Relaxed structures: Fm-3m ZrO2(110) on R-3 ZnTiO3(10-14)

2 cells of ZrO2(110) on 1 of ZnTiO3(10-14), with [001] along [1-210]; the film is strained by +3.7% and −0.2% in the plane and −1.8% along its normal. The learned potential PET-MAD placed the film on the substrate, for up to three pairs of terminations. DFT then relaxed up to 6 Å on each side of the interface, with the rest of the substrate held and the rest of the film rigid, and the same atoms of each slab alone.

The interface (86 O, 14 Ti, 14 Zn and 22 Zr atoms), relaxed in r2SCAN+rVV10:
136
Lattice="5.0694 0 0 0 7.4494 0 0 0 51.2" pbc="T T F"
O 3.491 0.071 6.684
O 0.749 1.161 7.369
O 4.36 4.83 7.37
Ti 4.823 6.61 7.638
Zn 4.944 2.859 7.838
Ti 2.383 0.662 7.981
Zn 2.591 4.574 8.226
O 1.576 6.26 8.187
O 3.098 2.454 8.376
O 3.993 7.142 9.176
O 0.966 3.591 9.341
O 1.784 0.894 10.045
O 3.354 4.522 10.155
Ti 2.495 2.582 10.347
Zn 2.507 6.346 10.465
Zn 5.03 0.449 10.73
Ti 5.05 4.131 10.844
O 4.189 2.239 11.064
O 0.696 5.835 11.138
O 1.531 3.185 11.855
O 3.517 6.996 12.055
O 0.852 0.5 12.805
O 4.369 4.363 12.771
Ti 0 6.076 13.082
Zn 0 2.292 13.157
Ti 2.535 0.123 13.546
Zn 2.535 3.907 13.472
O 1.682 5.699 13.823
O 3.235 1.836 13.857
O 4.087 6.652 14.573
O 0.982 2.996 14.77
O 1.834 0.363 15.487
O 3.387 3.949 15.52
Ti 2.535 2.076 15.797
Zn 2.535 5.742 15.872
Zn 0 7.356 16.187
Ti 0 3.573 16.262
O 4.217 1.7 16.539
O 0.7 5.286 16.572
O 1.552 2.653 17.289
O 3.517 6.446 17.485
O 4.369 3.813 18.202
O 0.852 7.399 18.235
Ti 0 5.526 18.513
Zn 0 1.742 18.587
Zn 2.535 3.357 18.902
Ti 2.535 7.023 18.977
O 3.235 1.286 19.288
O 1.682 5.15 19.254
O 4.065 6.089 19.983
O 1.023 2.425 20.231
O 3.398 3.433 20.954
O 1.831 7.268 20.952
Ti 2.52 1.522 21.267
Zn 2.616 5.256 21.418
Zn 5.046 6.794 21.533
Ti 5.035 3.047 21.663
O 4.28 1.159 21.873
O 0.761 4.743 21.925
O 1.691 2.059 22.841
O 3.668 6.018 22.927
O 4.481 3.202 23.563
Zn 0.102 1.141 23.741
Ti 0.166 5.009 23.798
O 1.039 6.848 23.872
Zn 2.719 2.829 24.547
O 1.724 4.561 24.647
Ti 2.652 6.422 24.717
O 3.667 0.716 24.863
O 4.089 5.172 25.228
O 2.403 6.749 26.546
O 2.856 2.731 26.673
O 0.269 2.558 26.806
Zr 4.15 0.793 26.94
Zr 4.307 4.34 27.04
O 4.956 6.391 27.261
Zr 1.667 2.636 28.441
O 3.015 4.63 28.532
Zr 1.541 6.441 28.539
O 2.988 0.824 28.575
O 0.517 0.889 28.682
O 0.574 4.434 28.655
O 2.703 2.711 30.302
O 0.144 6.403 30.327
O 2.699 6.423 30.348
Zr 4.144 0.846 30.396
O 0.113 2.692 30.448
Zr 4.117 4.542 30.398
O 0.352 0.831 32.113
O 2.857 0.831 32.114
Zr 1.605 2.695 32.114
O 0.352 4.556 32.113
O 2.857 4.556 32.114
Zr 1.605 6.42 32.114
Zr 4.14 0.833 33.878
O 0.323 2.693 33.878
O 2.887 2.693 33.877
Zr 4.14 4.557 33.878
O 0.323 6.418 33.878
O 2.887 6.418 33.877
O 0.352 0.831 35.642
O 2.857 0.831 35.642
Zr 1.605 2.695 35.642
O 0.352 4.556 35.642
O 2.857 4.556 35.642
Zr 1.605 6.42 35.642
Zr 4.14 0.833 37.406
O 0.323 2.693 37.406
O 2.887 2.693 37.406
Zr 4.14 4.557 37.406
O 0.323 6.418 37.406
O 2.887 6.418 37.406
O 0.352 0.831 39.17
O 2.857 0.831 39.17
Zr 1.605 2.695 39.17
O 0.352 4.556 39.17
O 2.857 4.556 39.17
Zr 1.605 6.42 39.17
Zr 4.156 0.844 40.848
Zr 4.156 4.568 40.848
O 3.154 2.698 40.889
O 3.154 6.423 40.889
O 0.586 2.687 40.975
O 0.586 6.412 40.975
O 0.164 0.827 42.711
O 2.658 0.831 42.728
O 0.164 4.552 42.711
O 2.658 4.556 42.728
Zr 1.503 2.692 42.922
Zr 1.503 6.416 42.922
Zr 4.009 0.83 44.258
Zr 4.009 4.555 44.258
O 0.271 2.691 44.515
O 2.932 2.693 44.52
O 0.271 6.415 44.515
O 2.932 6.418 44.52

The strained slab of Fm-3m ZrO2(110) alone (44 O and 22 Zr atoms), relaxed in r2SCAN+rVV10:
66
Lattice="5.0694 0 0 0 7.4494 0 0 0 32" pbc="T T F"
O 2.929 2.546 7.206
O 0.304 2.811 7.174
O 0.247 6.295 7.202
O 2.869 6.618 7.173
Zr 4.081 0.819 7.44
Zr 4.308 4.525 7.425
Zr 1.648 2.686 8.812
Zr 1.639 6.429 8.805
O 0.435 0.836 8.908
O 2.964 4.569 8.886
O 2.916 0.827 9.081
O 0.48 4.542 9.064
O 2.713 2.776 10.717
O 2.7 6.335 10.72
Zr 4.16 0.835 10.818
O 0.148 2.652 10.772
Zr 4.1 4.561 10.8
O 0.137 6.458 10.762
O 0.357 0.831 12.505
O 2.862 0.831 12.506
Zr 1.61 2.695 12.506
O 0.357 4.555 12.505
O 2.862 4.556 12.506
Zr 1.61 6.419 12.506
Zr 4.144 0.832 14.27
O 0.328 2.693 14.27
O 2.892 2.693 14.27
Zr 4.144 4.557 14.27
O 0.328 6.418 14.27
O 2.892 6.418 14.27
O 0.357 0.831 16.034
O 2.862 0.831 16.034
Zr 1.61 2.695 16.034
O 0.357 4.555 16.034
O 2.862 4.556 16.034
Zr 1.61 6.419 16.034
Zr 4.144 0.832 17.798
O 0.328 2.693 17.798
O 2.892 2.693 17.798
Zr 4.144 4.557 17.798
O 0.328 6.418 17.798
O 2.892 6.418 17.798
O 0.357 0.831 19.562
O 2.862 0.831 19.562
Zr 1.61 2.695 19.562
O 0.357 4.555 19.562
O 2.862 4.556 19.562
Zr 1.61 6.419 19.562
Zr 4.161 0.843 21.24
Zr 4.161 4.568 21.24
O 3.159 2.698 21.282
O 3.159 6.422 21.282
O 0.591 2.687 21.367
O 0.591 6.412 21.367
O 0.169 0.827 23.103
O 2.663 0.831 23.12
O 0.169 4.551 23.103
O 2.663 4.556 23.12
Zr 1.508 2.691 23.314
Zr 1.508 6.416 23.314
Zr 4.014 0.83 24.65
Zr 4.014 4.554 24.65
O 0.276 2.69 24.907
O 2.937 2.692 24.912
O 0.276 6.415 24.907
O 2.937 6.417 24.912
